Relaxed structures: MoSe2 on WSSe

In the stack, the two sheets are strained by up to about 3% to share a cell.

The stack (Mo7S7Se21W7), relaxed in r2SCAN+rVV10:
42
Lattice="8.6594 0 0 -4.3297 7.4992 0 0 0 24.0921" pbc="T T F"
S 3.711 0.714 7.011
S 0.618 1.785 7.011
S 6.185 2.857 7.011
S 3.093 3.928 7.011
S 0 5 7.014
S -3.092 6.071 7.01
S 2.474 7.142 7.011
W -0.001 0 8.53
W 5.567 1.071 8.53
W 2.473 2.143 8.53
W -0.619 3.214 8.53
W 4.949 4.285 8.529
W 1.856 5.356 8.529
W -1.236 6.429 8.529
Se 3.71 0.717 10.22
Se 0.615 1.787 10.217
Se 6.187 2.857 10.221
Se 3.094 3.927 10.22
Se 0.001 5 10.221
Se -3.09 6.072 10.212
Se 2.472 7.138 10.217
Se 7.114 0.531 13.763
Se 1.552 1.598 13.763
Se 4.639 2.669 13.759
Se -0.926 3.74 13.759
Se 2.164 4.815 13.76
Se 5.256 5.882 13.768
Se -0.308 6.954 13.76
Mo 0.31 0.171 15.434
Mo 3.404 1.241 15.434
Mo 6.495 2.313 15.433
Mo 0.929 3.384 15.432
Mo 4.02 4.455 15.434
Mo -1.545 5.526 15.433
Mo 1.547 6.598 15.433
Se 7.114 0.527 17.105
Se 1.547 1.598 17.105
Se 4.64 2.67 17.104
Se -0.928 3.741 17.104
Se 2.165 4.812 17.105
Se 5.258 5.884 17.105
Se -0.309 6.954 17.105
